Relaxed structures: Mo on InAlP2(001)

The contact is strained to fit the semiconductor's face, in one or more orientations, and the learned potential PET-MAD chose the terminations. DFT then relaxed each cell, with the semiconductor's middle held.

A periodic cell with two interfaces (Al20In21Mo64P46), relaxed in r2SCAN:
151
Lattice="4.0118 8.0236 0 -8.0236 4.0118 0 -2.0097 0.8138 36.4434" pbc="T T T"
P -6.018 4.012 0
P -2.006 4.012 0
P 2.006 4.012 0
P -2.006 8.024 0
P 2.006 8.024 0
In -2.006 2.006 1.552
In -6.018 6.018 1.552
In -2.006 6.018 1.552
In 2.006 6.018 1.552
In -2.006 10.03 1.552
P -4.012 2.006 3.104
P 0 2.006 3.104
P -4.012 6.018 3.104
P 0 6.018 3.104
P -4.012 10.03 3.104
Al -8.024 4.012 4.398
Al -4.012 4.012 4.398
Al 0 4.012 4.398
Al -4.012 8.024 4.398
Al 0 8.024 4.398
P -2.027 4.03 5.702
P -5.999 4.104 5.702
P -6.022 7.967 5.665
P -1.994 7.965 5.737
P 2.001 7.983 5.68
In -1.928 10.079 7.138
In -2.014 1.986 7.19
In 1.928 5.937 7.201
In -1.978 5.955 7.383
In -6.079 6.071 7.367
P -3.982 10.209 8.576
P 0.02 9.79 8.773
P -0.125 2.144 8.869
P 0.055 5.622 8.908
P -4.048 6.284 8.907
Al 0.048 7.722 9.91
Al -4.346 12.086 9.906
Al -3.72 8.374 9.972
Al -0.22 3.749 10.814
In -3.216 2.968 10.919
Al -4.272 5.685 11.228
P 1.822 7.893 11.496
P -1.343 6.72 11.649
P -5.345 8.739 11.623
P -2.164 9.824 11.632
P -7.07 4.905 11.678
Mo 0.81 5.861 12.742
Mo -3.245 7.838 12.685
Mo -0.249 8.735 12.727
Mo -4.231 10.803 12.687
Mo -1.207 1.723 12.829
Mo -5.264 3.747 12.846
Mo -2.183 4.778 12.806
Mo -6.271 6.834 12.833
Mo -3.213 2.758 14.284
Mo -0.219 3.797 14.285
Mo -7.25 4.78 14.321
Mo -4.214 5.788 14.277
Mo -1.222 6.781 14.303
Mo 1.791 7.791 14.296
Mo -5.235 8.826 14.299
Mo -2.225 9.79 14.308
Mo -1.221 1.784 15.908
Mo -5.224 3.783 15.902
Mo -2.236 4.776 15.908
Mo 0.771 5.783 15.885
Mo -6.23 6.788 15.904
Mo -3.226 7.784 15.872
Mo -0.216 8.803 15.887
Mo -4.231 10.8 15.883
Mo -3.233 2.776 17.421
Mo -0.216 3.779 17.405
Mo -7.239 4.778 17.402
Mo -4.231 5.79 17.41
Mo -1.223 6.79 17.416
Mo 1.782 7.79 17.397
Mo -5.232 8.801 17.402
Mo -2.227 9.794 17.402
Mo -1.227 1.776 19.024
Mo -5.23 3.781 19.025
Mo -2.224 4.784 19.038
Mo 0.781 5.784 19.014
Mo -6.24 6.787 19.03
Mo -3.228 7.788 19.008
Mo -0.222 8.794 19.018
Mo -4.23 10.804 19.021
Mo -7.241 4.794 20.533
Mo 1.792 7.784 20.528
Mo -5.241 8.787 20.521
Mo -2.235 9.805 20.537
Mo -3.225 2.787 20.578
Mo -0.213 3.775 20.557
Mo -4.242 5.795 20.556
Mo -1.229 6.78 20.575
Mo -1.235 1.779 22.11
Mo -5.223 3.79 22.104
Mo 0.774 5.781 22.095
Mo -3.222 7.793 22.1
Mo -0.217 8.803 22.115
Mo -4.232 10.803 22.122
Mo -2.224 4.779 22.172
Mo -6.241 6.792 22.173
Mo -7.276 4.712 23.606
Mo 1.679 7.826 23.618
Mo -5.218 8.863 23.583
Mo -2.12 9.776 23.643
Mo -0.273 3.774 23.729
Mo -4.168 5.792 23.715
Mo -1.204 6.777 23.822
Mo -3.251 2.783 23.876
P -1.178 1.668 24.731
P -5.326 3.895 24.717
P 0.885 5.689 24.743
P -3.288 7.897 24.71
P -2.216 4.788 24.896
P -0.22 8.793 24.949
In -4.04 10.869 25.978
In -4.086 6.313 26.634
In -8.058 7.26 26.571
In -3.952 2.726 26.79
In -0.105 6.947 26.848
P -2.169 10.811 28.028
P -5.882 10.885 28.022
P -6.077 6.829 28.122
P -1.931 2.851 28.266
P -2.149 6.795 28.27
Al -6.093 4.774 29.392
Al 2.036 8.804 29.445
Al -5.989 8.883 29.384
Al -2.069 8.881 29.443
Al -2.026 4.821 29.571
P -4.089 4.82 30.75
P 0.041 4.835 30.748
P -0.015 8.834 30.711
P -8.031 4.817 30.768
P -4.042 8.844 30.759
In -4.016 2.82 32.303
In -8.027 6.831 32.303
In -4.016 6.831 32.303
In -0.004 6.831 32.303
In -4.016 10.843 32.303
P -2.01 2.82 33.855
P -6.021 6.831 33.855
P -2.01 6.831 33.855
P -6.021 10.843 33.855
P -2.01 10.843 33.855
Al -6.021 4.826 35.149
Al -2.01 4.826 35.149
Al -6.021 8.837 35.149
Al -2.01 8.837 35.149
Al 2.002 8.837 35.149
